Relaxed point defects in ZrO2 (Pbca)

Each is one defect in a periodic cell, named by the atoms that it adds and removes. Nearby atoms may have rearranged, and its site needn't be the most stable one. Unless it was free, the lattice is the bulk crystal's, which may come from another functional.

One Zr vacancy (O64Zr31, charge -4), loosely relaxed in r2SCAN:
95
Lattice="0 0 10.5405 0 -10.0924 5.2703 10.1984 0 5.2703" pbc="T T T"
O 0.693 -2.949 1.972
Zr 1.304 -1.107 2.736
O 3.258 -2.126 3.318
O 2.552 -4.7 3.886
O 0.66 -2.121 4.581
O 5.754 -2.122 4.613
Zr 3.836 -1.151 5.074
Zr 1.289 -3.874 5.436
Zr 6.407 -3.875 5.451
O 8.315 -2.913 5.923
O 3.197 -2.891 5.953
O 0.008 -5.29 6.508
O 5.119 -5.256 6.533
O 2.541 -0.23 6.501
O 7.584 -0.238 6.523
O 2.56 -5.224 6.639
O 0.023 -0.226 6.575
O 10.077 -0.356 6.723
O 5.066 -0.235 6.672
O 0.633 -2.914 7.226
O 5.764 -2.914 7.24
O 2.012 -7.914 7.374
Zr 3.749 -8.918 7.645
Zr 3.838 -3.886 7.724
Zr 8.965 -3.877 7.7
Zr 1.273 -6.261 8.038
Zr 6.34 -6.216 8.072
Zr 6.39 -1.157 8.094
Zr 1.308 -1.123 8.112
O 4.466 -7.158 8.573
O 3.191 -2.203 8.605
O 8.297 -2.137 8.566
O 7.637 -4.819 9.149
O 5.102 -9.858 9.156
O 0.04 -9.835 9.157
O 2.549 -4.854 9.153
O 2.565 -9.864 9.285
O 7.638 -9.846 9.285
O 5.09 -4.803 9.284
O 10.193 -4.809 9.266
O 1.874 -7.126 9.943
O 6.909 -7.118 9.895
O 0.66 -2.166 9.875
O 5.755 -2.126 9.876
Zr 8.984 -1.168 10.341
Zr 3.81 -6.229 10.356
Zr 8.893 -6.248 10.356
Zr 3.79 -1.114 10.367
Zr 1.28 -8.922 10.705
Zr 6.352 -8.904 10.736
Zr 1.311 -3.901 10.716
Zr 6.393 -3.875 10.713
O 4.407 -7.993 11.183
O 9.158 -7.983 11.21
O 3.225 -2.957 11.192
O 8.314 -2.928 11.182
O 0.01 -5.263 11.772
O 5.121 -5.276 11.792
O 7.68 -0.235 11.809
O 2.574 -5.297 11.943
O 7.657 -5.267 11.932
O 2.636 -0.357 11.901
O 5.147 -0.219 11.889
O 1.876 -8 12.521
O 5.774 -2.922 12.509
O 6.866 -8.013 12.582
Zr 8.93 -8.95 12.934
Zr 3.776 -8.948 13.046
Zr 3.841 -3.868 12.99
Zr 8.951 -3.867 13
Zr 1.288 -6.249 13.437
Zr 6.35 -6.217 13.369
Zr 6.396 -1.151 13.371
O 4.449 -7.158 13.822
O 9.557 -7.176 13.831
O 8.261 -2.148 13.837
O 2.633 -9.957 14.442
O 7.647 -4.826 14.442
O 5.152 -9.85 14.462
O 10.189 -4.812 14.538
O 7.69 -9.879 14.554
O 5.097 -4.827 14.555
O 1.97 -7.021 15.114
O 7.025 -7.164 15.157
Zr 3.747 -6.258 15.614
Zr 8.938 -6.211 15.613
Zr 9.015 -1.085 15.639
Zr 6.402 -8.935 16.005
O 9.545 -7.971 16.468
O 4.538 -7.947 16.473
O 7.67 -5.271 17.179
O 7.019 -7.969 17.799
Zr 8.955 -8.946 18.271
O 9.524 -7.159 19.099
O 10.126 -10.002 19.576

One Zr vacancy (O64Zr31, charge -3, atomic moments summing to 0.8 μB), loosely relaxed in r2SCAN:
95
Lattice="0 0 10.5405 0 -10.0924 5.2703 10.1984 0 5.2703" pbc="T T T"
O 0.694 -2.963 1.966
Zr 1.3 -1.128 2.745
O 3.203 -2.209 3.355
O 2.532 -4.861 3.917
O 1.886 -6.854 4.637
O 0.645 -2.136 4.585
O 5.747 -2.12 4.609
Zr 3.835 -1.162 5.082
Zr 6.437 -3.849 5.449
Zr 1.283 -3.878 5.451
O 8.322 -2.904 5.92
O 3.191 -2.906 5.954
O 0.018 -5.292 6.508
O 5.15 -5.249 6.532
O 2.545 -0.219 6.508
O 7.587 -0.236 6.521
O 2.59 -5.235 6.65
O 0.025 -0.225 6.578
O 10.081 -0.358 6.728
O 5.069 -0.243 6.664
O 0.634 -2.914 7.227
O 5.769 -2.912 7.238
O 2.004 -7.919 7.348
Zr 3.744 -8.93 7.656
Zr 3.845 -3.873 7.736
Zr 8.96 -3.861 7.709
Zr 1.281 -6.263 8.044
Zr 6.363 -6.219 8.081
Zr 6.394 -1.154 8.092
Zr 1.309 -1.114 8.114
O 4.47 -7.162 8.563
O 3.185 -2.189 8.603
O 8.293 -2.133 8.568
O 5.095 -9.87 9.154
O 0.046 -9.839 9.167
O 2.551 -4.853 9.156
O 7.641 -4.815 9.157
O 2.567 -9.887 9.285
O 7.635 -9.844 9.279
O 5.097 -4.806 9.275
O 10.191 -4.805 9.253
O 1.888 -7.143 9.942
O 6.909 -7.117 9.895
O 0.662 -2.152 9.871
O 5.752 -2.126 9.875
Zr 3.823 -6.237 10.337
Zr 8.982 -1.171 10.346
Zr 8.892 -6.242 10.359
Zr 3.795 -1.113 10.37
Zr 1.279 -8.934 10.699
Zr 6.354 -8.906 10.733
Zr 1.314 -3.879 10.694
Zr 6.394 -3.873 10.71
O 4.404 -7.993 11.19
O 9.148 -7.989 11.199
O 3.234 -2.963 11.187
O 8.302 -2.926 11.189
O 0.01 -5.265 11.76
O 5.119 -5.283 11.789
O 7.682 -0.234 11.808
O 2.57 -5.291 11.921
O 7.66 -5.268 11.931
O 2.647 -0.382 11.92
O 5.149 -0.206 11.885
O 5.742 -2.923 12.509
O 1.865 -7.992 12.568
O 6.856 -8.017 12.584
Zr 8.934 -8.954 12.934
Zr 3.8 -8.952 13.043
Zr 3.844 -3.881 12.973
Zr 8.951 -3.863 13.001
Zr 1.21 -6.219 13.278
Zr 6.353 -6.221 13.356
Zr 6.394 -1.15 13.369
O 9.557 -7.179 13.826
O 8.253 -2.148 13.84
O 4.424 -7.152 13.851
O 7.648 -4.827 14.435
O 2.635 -9.931 14.455
O 5.155 -9.85 14.458
O 10.189 -4.816 14.538
O 7.696 -9.874 14.555
O 5.106 -4.814 14.557
O 7.01 -7.156 15.158
Zr 8.927 -6.218 15.599
Zr 9.017 -1.073 15.637
Zr 3.881 -6.208 15.665
Zr 6.406 -8.94 16
O 9.56 -7.962 16.472
O 4.516 -7.95 16.462
O 7.684 -5.265 17.185
O 7.021 -7.968 17.788
Zr 8.949 -8.953 18.266
O 9.526 -7.154 19.09
O 10.129 -9.988 19.578

One interstitial Zr atom (O64Zr33, charge +4), loosely relaxed in r2SCAN:
97
Lattice="0 0 10.5405 0 -10.0924 5.2703 10.1984 0 5.2703" pbc="T T T"
O 0.373 -2.668 1.704
Zr 1.215 -1.064 2.848
O 3.039 -2.181 3.289
O 2.562 -4.863 3.914
O 0.025 -4.763 3.985
O 5.635 -2.249 4.544
O 0.611 -2.132 4.542
Zr 3.772 -1.249 5.074
Zr 6.327 -3.94 5.434
Zr 1.381 -8.901 5.531
Zr 1.342 -3.838 5.454
O 8.211 -3.153 5.937
O 3.212 -2.984 5.917
O 7.677 -0.429 6.264
O 2.525 -0.256 6.529
O 5.064 -0.121 6.549
O 5.128 -5.349 6.55
O 0.049 -5.133 6.563
O 2.59 -5.271 6.654
O 5.731 -2.933 7.192
O 0.634 -2.84 7.207
O 2.047 -7.934 7.267
Zr 3.819 -9.028 7.673
Zr 3.874 -3.868 7.727
Zr 8.894 -3.93 7.763
Zr 6.382 -1.177 7.96
Zr 1.275 -1.136 8.041
Zr 1.302 -6.182 8.061
Zr 6.414 -6.248 8.095
O 3.242 -2.096 8.492
O 8.275 -2.149 8.521
O 9.494 -7.243 8.718
O 4.734 -7.47 8.877
O 7.422 -9.597 8.99
O 4.992 -10.065 9.108
O 5.091 -4.904 9.237
O 2.553 -4.796 9.161
O 7.619 -4.825 9.193
O 2.522 -9.868 9.278
O 0.007 -4.691 9.339
O 5.721 -2.183 9.801
O 0.918 -2.126 9.838
O 7.186 -7.25 9.935
O 1.932 -7.12 9.866
Zr 3.836 -1.252 10.32
Zr 5.705 -8.683 10.44
Zr 3.749 -6.1 10.374
Zr 8.965 -5.953 10.408
Zr 8.925 -1.244 10.355
Zr 8.497 -8.953 10.555
Zr 1.303 -8.886 10.734
Zr 6.345 -3.864 10.725
Zr 1.38 -3.933 10.756
O 3.274 -3.01 11.207
O 8.273 -2.955 11.23
O 4.151 -7.872 11.342
O 9.764 -7.661 11.379
O 5.123 -5.316 11.788
O 2.53 -0.276 11.823
O 7.642 -0.258 11.757
O 10.104 -10.088 11.941
O 7.673 -5.282 11.945
O 0.049 -5.23 11.872
O 5.108 -0.296 11.89
O 10.178 -0.191 11.919
O 2.566 -5.278 11.971
O 7.084 -8.121 12.263
O 5.784 -2.961 12.521
O 1.8 -8.029 12.594
Zr 8.938 -3.837 13.044
Zr 3.752 -8.982 13.087
Zr 3.879 -3.874 13.063
Zr 6.363 -6.259 13.316
Zr 1.256 -6.259 13.4
Zr 6.462 -1.232 13.406
Zr 8.713 -8.649 13.519
O 4.578 -7.287 13.909
O 9.674 -6.999 13.902
O 8.378 -2.097 14.008
O 5.082 -9.948 14.402
O 10.162 -9.816 14.516
O 5.112 -4.933 14.527
O 7.617 -4.897 14.452
O 7.587 -10.011 14.563
O 2.509 -9.882 14.581
O 7.326 -7.461 14.825
O 1.962 -7.19 15.153
Zr 3.809 -6.238 15.642
Zr 8.955 -6.084 15.674
Zr 6.304 -9.02 15.979
Zr 9.333 -1.648 15.959
O 9.607 -7.888 16.426
O 4.473 -8 16.52
O 7.664 -5.357 17.222
O 7.03 -7.899 17.575
Zr 8.886 -8.89 18.072
O 10.004 -9.846 19.902

One interstitial Zr atom (O64Zr33, charge +5, atomic moments summing to 0.9 μB), loosely relaxed in r2SCAN:
97
Lattice="0 0 10.5405 0 -10.0924 5.2703 10.1984 0 5.2703" pbc="T T T"
O 0.348 -2.64 1.705
Zr 1.221 -1.109 2.865
O 3.004 -2.209 3.331
O 2.573 -4.884 3.934
O 5.015 -0.003 3.902
O 0.033 -4.766 3.966
O 5.586 -2.315 4.523
O 0.582 -2.161 4.538
Zr 3.78 -1.265 5.103
Zr 6.318 -3.961 5.454
Zr 1.355 -3.835 5.455
Zr 1.393 -8.874 5.568
O 7.519 -0.369 5.606
O 8.208 -3.165 5.907
O 3.203 -2.99 5.955
O 2.549 -0.258 6.549
O 5.121 -5.366 6.586
O 0.053 -5.102 6.568
O 0.015 -0.228 6.589
O 5.085 -0.162 6.641
O 2.586 -5.285 6.665
O 5.726 -2.967 7.209
O 0.645 -2.842 7.219
O 2.069 -7.935 7.284
Zr 3.846 -9.023 7.728
Zr 3.856 -3.883 7.749
Zr 8.893 -3.914 7.741
Zr 1.283 -1.144 8.047
Zr 1.306 -6.173 8.075
Zr 6.297 -1.241 8.082
Zr 6.401 -6.215 8.151
O 3.251 -2.098 8.535
O 8.242 -2.109 8.452
O 7.345 -9.372 8.767
O 9.466 -7.28 8.76
O 4.778 -7.491 8.899
O 2.558 -4.806 9.189
O 7.618 -4.782 9.194
O 2.548 -9.893 9.291
O 5.089 -4.909 9.277
O 0.013 -4.682 9.334
O 5.702 -2.19 9.831
O 0.868 -2.11 9.842
O 1.961 -7.141 9.857
O 7.18 -7.183 9.994
Zr 8.915 -1.246 10.328
Zr 8.584 -8.79 10.399
Zr 3.758 -6.138 10.401
Zr 8.966 -5.88 10.426
Zr 3.79 -1.243 10.38
Zr 5.782 -8.756 10.525
Zr 1.346 -8.905 10.719
Zr 1.369 -3.912 10.764
Zr 6.339 -3.887 10.765
O 8.28 -2.968 11.203
O 3.244 -3.001 11.254
O 4.19 -7.917 11.361
O 9.828 -7.598 11.382
O 7.656 -0.246 11.708
O 5.122 -5.324 11.826
O 9.914 -10.026 11.92
O 0.049 -5.223 11.872
O 2.487 -0.278 11.858
O 5.102 -0.297 11.934
O 2.566 -5.289 11.985
O 7.671 -5.268 11.967
O 7.181 -8.221 12.245
O 5.771 -2.944 12.521
O 1.787 -8.041 12.596
Zr 8.951 -3.818 13.047
Zr 3.743 -8.989 13.12
Zr 3.876 -3.891 13.089
Zr 1.267 -6.255 13.402
Zr 6.377 -6.267 13.355
Zr 6.447 -1.251 13.437
Zr 8.794 -8.662 13.47
O 4.609 -7.318 13.929
O 9.663 -6.972 13.889
O 8.36 -2.051 13.954
O 5.049 -9.96 14.478
O 7.588 -9.996 14.505
O 10.196 -9.835 14.499
O 5.122 -4.971 14.546
O 7.619 -4.882 14.454
O 2.49 -9.889 14.616
O 7.309 -7.448 14.872
O 1.993 -7.217 15.142
Zr 3.824 -6.263 15.669
Zr 8.957 -6.064 15.661
Zr 6.301 -9.038 15.946
Zr 9.255 -1.593 15.918
O 9.647 -7.874 16.382
O 4.496 -8.011 16.552
O 7.662 -5.391 17.236
O 7.08 -7.912 17.617
Zr 8.982 -8.901 17.975
O 9.999 -9.841 19.82

One interstitial Zr atom (O64Zr33, charge +3, atomic moments summing to 0.8 μB), loosely relaxed in r2SCAN:
97
Lattice="0 0 10.5405 0 -10.0924 5.2703 10.1984 0 5.2703" pbc="T T T"
O 0.368 -2.662 1.704
Zr 1.206 -1.059 2.845
O 3.022 -2.184 3.286
O 4.96 -0.011 3.806
O 2.563 -4.859 3.914
O 0.029 -4.758 3.988
O 5.629 -2.261 4.544
O 0.609 -2.126 4.547
Zr 3.764 -1.238 5.072
Zr 6.327 -3.946 5.433
Zr 1.347 -8.889 5.521
Zr 1.343 -3.829 5.457
O 8.217 -3.171 5.931
O 3.214 -2.983 5.918
O 7.681 -0.504 6.311
O 5.124 -5.347 6.546
O 2.513 -0.255 6.526
O 5.062 -0.157 6.536
O 0.049 -5.112 6.568
O 2.587 -5.269 6.653
O 5.739 -2.948 7.2
O 0.631 -2.826 7.211
O 2.047 -7.93 7.262
Zr 3.817 -9.023 7.672
Zr 3.874 -3.87 7.73
Zr 8.898 -3.928 7.762
Zr 6.389 -1.177 7.948
Zr 1.298 -6.184 8.058
Zr 6.418 -6.249 8.109
Zr 1.261 -1.119 8.053
O 8.281 -2.159 8.54
O 3.238 -2.096 8.489
O 9.539 -7.237 8.712
O 4.755 -7.478 8.853
O 7.391 -9.609 8.998
O 5.091 -4.912 9.24
O 2.558 -4.806 9.161
O 7.621 -4.798 9.193
O 2.507 -9.863 9.274
O 0.008 -4.684 9.339
O 5.712 -2.186 9.804
O 7.213 -7.206 9.908
O 1.932 -7.122 9.865
O 0.93 -2.118 9.85
Zr 3.826 -1.239 10.31
Zr 5.804 -8.739 10.402
Zr 3.766 -6.14 10.38
Zr 8.967 -5.959 10.407
Zr 8.92 -1.239 10.357
Zr 8.474 -8.949 10.61
Zr 1.293 -8.883 10.737
Zr 6.342 -3.864 10.721
Zr 1.39 -3.931 10.751
O 3.274 -2.998 11.208
O 8.266 -2.945 11.241
O 4.192 -7.887 11.328
O 9.777 -7.612 11.409
O 5.123 -5.312 11.789
O 2.514 -0.265 11.815
O 7.634 -0.261 11.759
O 10.089 -10.07 11.939
O 7.673 -5.277 11.945
O 0.057 -5.224 11.871
O 5.097 -0.295 11.871
O 10.17 -0.183 11.921
O 2.574 -5.277 11.966
O 7.08 -8.105 12.287
O 5.776 -2.963 12.521
O 1.824 -8.019 12.584
Zr 8.933 -3.839 13.044
Zr 3.772 -8.98 13.054
Zr 3.877 -3.874 13.059
Zr 6.365 -6.271 13.309
Zr 1.261 -6.259 13.399
Zr 6.446 -1.232 13.399
Zr 8.714 -8.647 13.5
O 4.573 -7.283 13.907
O 9.682 -7.003 13.928
O 8.367 -2.103 14.01
O 5.085 -9.945 14.389
O 10.157 -9.816 14.522
O 5.112 -4.934 14.525
O 7.619 -4.901 14.451
O 7.587 -10.008 14.561
O 2.507 -9.865 14.571
O 7.315 -7.45 14.844
O 1.965 -7.182 15.154
Zr 3.813 -6.238 15.639
Zr 8.958 -6.087 15.684
Zr 9.311 -1.645 15.946
Zr 6.308 -9.015 15.978
O 4.479 -7.997 16.515
O 9.607 -7.884 16.453
O 7.667 -5.366 17.229
O 7.034 -7.905 17.581
Zr 8.873 -8.898 18.106
O 9.988 -9.876 19.878

O in place of one Zr atom (O65Zr31, charge -2), loosely relaxed in r2SCAN:
96
Lattice="0 0 10.5405 0 -10.0924 5.2703 10.1984 0 5.2703" pbc="T T T"
O 0.69 -2.969 1.986
Zr 1.299 -1.129 2.747
O 3.204 -2.208 3.352
O 2.534 -4.931 3.906
O 0.648 -2.139 4.589
O 5.752 -2.116 4.613
O 1.873 -7.032 4.869
Zr 3.837 -1.169 5.074
Zr 1.289 -3.881 5.439
Zr 6.448 -3.843 5.443
O 1.653 -8.237 5.656
O 3.197 -2.925 5.939
O 8.338 -2.915 5.923
O 5.149 -5.248 6.517
O 7.588 -0.255 6.536
O 2.541 -0.226 6.484
O 0.023 -0.235 6.575
O 2.579 -5.243 6.683
O 10.087 -0.341 6.735
O 5.069 -0.244 6.657
O 1.88 -7.92 7.096
O 0.631 -2.944 7.226
O 5.767 -2.92 7.237
Zr 3.834 -8.999 7.658
Zr 3.851 -3.868 7.738
Zr 8.95 -3.868 7.72
Zr 6.346 -6.226 8.062
Zr 1.223 -6.12 8.093
Zr 6.385 -1.16 8.091
Zr 1.302 -1.128 8.104
O 4.411 -7.172 8.52
O 3.18 -2.201 8.599
O 8.286 -2.142 8.577
O 5.109 -9.876 9.141
O 2.574 -9.866 9.249
O 0.047 -9.843 9.17
O 2.534 -4.831 9.181
O 7.63 -4.826 9.155
O 7.64 -9.852 9.285
O 5.081 -4.828 9.267
O 10.191 -4.817 9.264
O 1.9 -7.214 9.764
O 6.856 -7.109 9.883
O 0.668 -2.152 9.876
O 5.727 -2.137 9.871
Zr 3.82 -6.25 10.325
Zr 8.975 -1.174 10.346
Zr 8.856 -6.249 10.358
Zr 3.785 -1.118 10.354
Zr 1.275 -8.95 10.698
Zr 6.378 -8.906 10.747
Zr 1.312 -3.865 10.728
Zr 6.371 -3.878 10.709
O 4.396 -8 11.172
O 9.013 -8.013 11.191
O 3.215 -2.96 11.202
O 8.283 -2.927 11.192
O 0.028 -5.302 11.792
O 5.102 -5.29 11.784
O 10.196 -5.302 11.779
O 7.68 -0.237 11.805
O 2.554 -5.318 11.907
O 7.64 -5.275 11.926
O 2.656 -0.368 11.925
O 5.156 -0.218 11.89
O 1.868 -7.971 12.539
O 5.74 -2.935 12.513
O 6.809 -8.033 12.612
Zr 8.911 -8.956 12.951
Zr 3.806 -8.949 13.032
Zr 3.825 -3.906 12.982
Zr 8.922 -3.856 12.983
Zr 1.207 -6.225 13.326
Zr 6.338 -6.218 13.353
Zr 6.415 -1.177 13.368
O 9.549 -7.17 13.821
O 8.26 -2.151 13.846
O 4.402 -7.15 13.86
O 2.638 -9.955 14.413
O 7.65 -4.833 14.431
O 5.15 -9.855 14.46
O 10.188 -4.821 14.547
O 7.693 -9.877 14.554
O 5.105 -4.802 14.551
O 6.999 -7.152 15.166
Zr 8.906 -6.233 15.615
Zr 9.026 -1.066 15.646
Zr 3.883 -6.188 15.663
Zr 6.401 -8.939 15.993
O 4.509 -7.954 16.477
O 9.564 -7.968 16.469
O 7.684 -5.27 17.186
O 7.017 -7.976 17.79
Zr 8.948 -8.964 18.271
O 9.539 -7.173 19.112
O 10.132 -9.996 19.575

O in place of one Zr atom (O65Zr31, charge -4), loosely relaxed in r2SCAN:
96
Lattice="0 0 10.5405 0 -10.0924 5.2703 10.1984 0 5.2703" pbc="T T T"
O 0.721 -2.953 1.956
Zr 1.336 -1.111 2.729
O 3.265 -2.162 3.326
O 2.588 -4.806 3.854
O 0.035 -4.806 3.958
O 0.675 -2.125 4.569
O 5.775 -2.143 4.609
O 1.773 -6.916 4.712
Zr 3.872 -1.153 5.089
Zr 1.297 -3.869 5.418
Zr 6.446 -3.873 5.444
O 0.66 -7.358 5.549
O 3.221 -2.912 5.938
O 8.353 -2.925 5.912
O 5.131 -5.269 6.52
O 2.57 -0.216 6.513
O 2.561 -5.239 6.614
O 7.587 -0.326 6.559
O 0.05 -0.211 6.569
O 5.088 -0.262 6.666
O 10.106 -0.323 6.721
O 0.663 -2.869 7.214
O 5.79 -2.946 7.241
O 2.153 -7.941 7.486
Zr 3.837 -8.949 7.685
Zr 3.837 -3.887 7.729
Zr 8.984 -3.874 7.711
Zr 1.24 -6.319 7.936
Zr 6.383 -6.214 8.082
Zr 6.386 -1.191 8.1
Zr 1.331 -1.101 8.106
O 4.51 -7.159 8.558
O 3.218 -2.196 8.596
O 8.325 -2.142 8.574
O 2.547 -4.868 9.112
O 5.149 -9.876 9.173
O 0.072 -9.838 9.161
O 7.686 -4.824 9.167
O 2.603 -9.894 9.298
O 7.659 -9.867 9.275
O 5.102 -4.801 9.264
O 1.84 -7.116 9.938
O 6.855 -7.073 9.878
O 0.682 -2.157 9.868
O 5.772 -2.152 9.885
Zr 3.814 -6.252 10.311
Zr 8.958 -6.34 10.383
Zr 9.01 -1.187 10.358
Zr 3.812 -1.111 10.367
Zr 1.311 -8.92 10.697
Zr 1.328 -3.898 10.67
Zr 6.416 -3.912 10.709
Zr 6.45 -8.872 10.768
O 8.648 -8.172 11.167
O 4.383 -8.003 11.167
O 3.239 -2.963 11.175
O 8.303 -2.922 11.195
O 0.034 -5.28 11.761
O 5.112 -5.299 11.781
O 10.164 -5.143 11.772
O 7.708 -0.236 11.805
O 2.574 -5.284 11.894
O 7.658 -5.314 11.941
O 2.675 -0.365 11.911
O 5.187 -0.238 11.884
O 5.791 -2.955 12.519
O 1.868 -7.984 12.557
O 6.662 -8.083 12.697
Zr 8.887 -9.032 12.973
Zr 3.837 -8.947 13.033
Zr 3.853 -3.876 12.968
Zr 8.958 -3.869 12.996
Zr 1.258 -6.191 13.308
Zr 6.325 -6.219 13.363
Zr 6.429 -1.171 13.374
O 9.528 -7.198 13.714
O 8.287 -2.136 13.841
O 4.327 -7.127 13.862
O 2.667 -9.937 14.445
O 7.656 -4.829 14.433
O 5.173 -9.866 14.469
O 10.197 -4.847 14.517
O 7.714 -9.899 14.562
O 5.117 -4.839 14.568
O 7.033 -7.158 15.16
Zr 8.943 -6.224 15.582
Zr 9.035 -1.075 15.638
Zr 3.815 -6.216 15.679
Zr 6.421 -8.939 16.005
O 9.55 -7.975 16.425
O 4.548 -7.955 16.458
O 7.702 -5.278 17.17
O 7.021 -7.984 17.792
Zr 8.967 -8.95 18.263
O 9.497 -7.142 19.037
O 10.146 -9.989 19.574

O in place of one Zr atom (O65Zr31, charge -6), loosely relaxed in r2SCAN:
96
Lattice="0 0 10.5405 0 -10.0924 5.2703 10.1984 0 5.2703" pbc="T T T"
O 0.747 -2.981 1.957
Zr 1.332 -1.087 2.703
O 3.277 -2.129 3.294
O 2.55 -4.756 3.901
O 0.69 -2.115 4.542
O 1.735 -7.022 4.622
O 5.781 -2.129 4.602
Zr 3.869 -1.129 5.055
Zr 3.524 -6.468 5.306
Zr 1.265 -3.875 5.394
Zr 6.351 -3.908 5.437
O 8.314 -2.924 5.906
O 3.223 -2.848 5.928
O 5.049 -5.303 6.543
O 7.604 -0.268 6.525
O 2.566 -0.22 6.472
O 2.429 -5.063 6.645
O 0.056 -0.233 6.576
O 5.101 -0.245 6.628
O 10.055 -0.528 6.709
O 2.824 -7.347 7.066
O 0.603 -2.9 7.183
O 5.757 -2.928 7.227
O 0.663 -8.252 7.288
Zr 3.902 -8.96 7.619
Zr 3.804 -3.89 7.712
Zr 8.986 -3.865 7.668
Zr 1.152 -6.469 7.887
Zr 6.346 -6.22 8.051
Zr 6.42 -1.165 8.053
Zr 1.33 -1.127 8.095
O 3.193 -2.196 8.598
O 8.305 -2.165 8.566
O 4.641 -7.251 8.669
O 5.173 -9.874 9.145
O 7.663 -4.821 9.135
O 0.055 -9.897 9.202
O 7.671 -9.877 9.249
O 2.607 -9.827 9.222
O 0.021 -4.853 9.217
O 2.599 -4.854 9.183
O 5.107 -4.8 9.248
O 10.183 -4.798 9.222
O 1.858 -7.194 9.789
O 0.678 -2.193 9.835
O 6.845 -7.003 9.903
O 5.772 -2.146 9.86
Zr 8.84 -6.266 10.31
Zr 3.832 -6.238 10.292
Zr 9.013 -1.191 10.327
Zr 3.825 -1.114 10.345
Zr 1.302 -8.939 10.681
Zr 6.454 -8.848 10.747
Zr 1.343 -3.93 10.668
Zr 6.389 -3.897 10.714
O 8.684 -8.123 11.042
O 4.354 -8.005 11.177
O 8.319 -2.966 11.164
O 3.24 -2.934 11.187
O 0.019 -5.276 11.747
O 10.133 -5.327 11.717
O 5.094 -5.295 11.773
O 7.735 -0.267 11.8
O 2.572 -5.311 11.92
O 2.677 -0.275 11.878
O 5.214 -0.278 11.874
O 7.614 -5.283 11.954
O 1.852 -7.989 12.498
O 5.782 -2.944 12.494
O 6.638 -8.045 12.644
Zr 9.016 -8.916 12.894
Zr 3.853 -8.918 13.018
Zr 3.836 -3.906 13.003
Zr 8.956 -3.922 12.992
Zr 1.286 -6.233 13.408
Zr 6.308 -6.218 13.431
Zr 6.438 -1.19 13.368
O 9.178 -7.04 13.809
O 8.289 -2.175 13.81
O 4.31 -7.136 13.905
O 2.675 -9.944 14.41
O 5.198 -9.89 14.427
O 7.744 -9.896 14.528
O 5.11 -4.777 14.516
O 7.634 -4.787 14.471
O 6.95 -7.124 15.221
Zr 8.899 -6.198 15.612
Zr 9.012 -1.114 15.616
Zr 6.49 -8.962 15.971
O 4.69 -8.089 16.38
O 9.545 -7.985 16.427
O 7.653 -5.252 17.167
O 7.067 -7.994 17.805
Zr 8.986 -8.963 18.259
O 9.486 -7.151 19.066
O 10.165 -10.005 19.577

O in place of one Zr atom (O65Zr31, charge -1, atomic moments summing to 0.9 μB), loosely relaxed in r2SCAN:
96
Lattice="0 0 10.5405 0 -10.0924 5.2703 10.1984 0 5.2703" pbc="T T T"
O 0.694 -2.965 1.989
Zr 1.305 -1.126 2.75
O 3.193 -2.222 3.358
O 0.651 -2.136 4.594
O 5.756 -2.115 4.617
O 1.844 -7.209 4.895
Zr 3.84 -1.179 5.08
Zr 1.294 -3.871 5.436
Zr 6.455 -3.837 5.442
O 1.399 -8.215 5.698
O 3.204 -2.95 5.932
O 8.342 -2.91 5.923
O 0.013 -5.311 6.493
O 5.157 -5.255 6.517
O 2.544 -0.226 6.488
O 7.6 -0.241 6.539
O 0.024 -0.228 6.581
O 2.583 -5.288 6.678
O 10.108 -0.31 6.732
O 5.074 -0.245 6.657
O 1.795 -7.97 7.034
O 0.642 -2.949 7.229
O 5.77 -2.925 7.243
Zr 3.864 -9.028 7.677
Zr 3.855 -3.867 7.738
Zr 8.946 -3.854 7.718
Zr 6.353 -6.227 8.068
Zr 1.211 -6.082 8.124
Zr 6.39 -1.161 8.091
Zr 1.306 -1.115 8.107
O 4.404 -7.18 8.51
O 3.192 -2.182 8.588
O 8.294 -2.129 8.571
O 5.119 -9.889 9.144
O 2.582 -9.866 9.249
O 0.049 -9.84 9.172
O 2.531 -4.813 9.179
O 7.629 -4.817 9.157
O 7.647 -9.849 9.287
O 5.079 -4.835 9.269
O 10.193 -4.823 9.261
O 1.906 -7.22 9.738
O 6.879 -7.12 9.883
O 0.677 -2.129 9.881
O 5.731 -2.132 9.873
Zr 3.821 -6.255 10.321
Zr 8.849 -6.212 10.346
Zr 8.977 -1.171 10.352
Zr 3.793 -1.114 10.354
Zr 1.276 -8.953 10.698
Zr 6.373 -8.917 10.746
Zr 6.364 -3.872 10.713
Zr 1.319 -3.843 10.726
O 4.402 -7.999 11.172
O 9.111 -8.003 11.187
O 3.217 -2.951 11.21
O 8.284 -2.923 11.19
O 0.023 -5.288 11.774
O 5.099 -5.294 11.787
O 7.682 -0.235 11.806
O 2.552 -5.311 11.893
O 7.644 -5.267 11.921
O 2.652 -0.339 11.914
O 5.162 -0.225 11.895
O 1.873 -7.963 12.539
O 5.74 -2.942 12.522
O 6.868 -8.007 12.581
Zr 3.807 -8.95 13.033
Zr 8.916 -8.959 12.97
Zr 3.827 -3.917 12.989
Zr 8.921 -3.845 12.975
Zr 1.177 -6.208 13.263
Zr 6.341 -6.209 13.346
Zr 6.428 -1.189 13.367
O 9.562 -7.165 13.825
O 8.275 -2.141 13.845
O 4.398 -7.16 13.873
O 2.629 -9.931 14.443
O 7.649 -4.829 14.425
O 5.152 -9.855 14.454
O 2.522 -5.012 14.459
O 10.188 -4.809 14.539
O 7.695 -9.869 14.558
O 5.103 -4.804 14.556
O 6.988 -7.152 15.164
Zr 8.891 -6.235 15.612
Zr 3.912 -6.179 15.684
Zr 9.033 -1.051 15.653
Zr 6.399 -8.943 15.991
O 4.469 -7.976 16.473
O 9.574 -7.954 16.478
O 7.687 -5.268 17.188
O 7.001 -7.976 17.787
Zr 8.943 -8.962 18.271
O 9.545 -7.171 19.119
O 10.145 -9.973 19.584
